Relaxed structures: In0.8125Al0.1875As/In0.8125Ga0.1875As0.8125Sb0.1875 on InAs(001)

Each layer is strained to the substrate's lattice, and an alloy is one quasirandom cell.

A superlattice of the two layers (Al5As43Ga4In39Sb5), relaxed in r2SCAN:
96
Lattice="8.6069 0 0 0 8.6069 0 0 0 36.0119" pbc="T T T"
In 8.56 4.33 0.668
In 4.365 0.045 0.783
Al 4.342 4.235 0.764
In 8.52 8.571 0.753
As 2.228 4.301 2.057
As 6.371 4.383 2.203
As 2.142 8.602 2.183
As 6.441 8.514 2.38
In 2.167 2.187 3.641
In 2.188 6.413 3.642
In 6.438 2.195 3.709
Al 6.417 6.403 3.68
As 8.514 6.432 5.021
As 0.017 2.155 5.144
As 4.395 6.343 5.137
As 4.285 2.25 5.218
Al 4.313 4.314 6.582
In 8.596 4.326 6.599
In 4.313 8.582 6.586
In 8.592 8.568 6.598
As 2.26 4.315 7.974
As 6.345 4.301 7.996
As 2.164 8.594 8.1
As 6.439 8.602 8.123
In 2.197 2.196 9.567
In 6.414 2.193 9.576
In 2.197 6.409 9.564
In 6.41 6.409 9.575
As 8.604 2.175 11.037
As 0.005 6.427 11.012
As 4.297 6.344 11.148
As 4.312 2.258 11.172
In 4.306 8.59 12.549
In 8.602 8.59 12.51
Al 4.317 4.319 12.571
In 8.59 4.315 12.569
As 2.256 4.298 13.95
As 2.143 0.011 14.032
As 6.349 4.404 14.017
As 6.462 8.499 14.049
In 6.423 2.144 15.431
Al 6.437 6.457 15.446
In 2.188 2.181 15.524
In 2.172 6.432 15.492
As 8.567 2.154 16.931
As 4.431 6.477 16.901
As 8.486 6.452 16.852
As 4.351 2.137 17.034
In 8.473 4.318 18.401
In 8.572 8.594 18.43
In 4.453 4.349 18.463
In 4.346 8.566 18.525
As 2.124 0.02 19.961
Sb 2.136 4.282 19.973
As 6.493 4.376 20.125
As 6.496 8.536 20.06
Ga 6.545 6.489 21.447
In 2.035 6.546 21.531
In 2.151 2.061 21.644
In 6.47 2.119 21.577
Sb 4.409 6.485 22.97
As 8.468 6.495 22.995
As 4.334 2.1 23.144
As 8.588 2.116 23.153
In 4.411 4.267 24.625
In 8.504 4.358 24.551
In 4.322 0.008 24.738
In 8.572 8.553 24.662
Sb 2.136 4.39 26.206
As 6.478 4.397 26.238
As 2.13 8.522 26.218
As 6.468 8.526 26.233
In 6.468 2.141 27.647
Ga 6.463 6.487 27.621
Ga 2.155 6.55 27.699
In 2.142 2.066 27.758
As 4.337 6.506 28.99
As 8.584 6.513 29.003
As 4.353 2.126 29.198
As 8.56 2.113 29.201
In 8.514 4.361 30.537
In 4.413 4.38 30.566
In 4.35 8.552 30.685
In 8.568 8.567 30.699
Sb 2.145 4.3 32.141
As 2.161 0.024 32.17
As 6.482 4.412 32.202
As 6.456 8.513 32.28
Ga 6.518 6.442 33.637
In 6.444 2.18 33.69
In 2.066 6.545 33.726
In 2.177 2.085 33.818
As 8.473 6.48 35.146
As 8.568 2.12 35.249
Sb 4.409 6.373 35.212
As 4.355 2.237 35.332
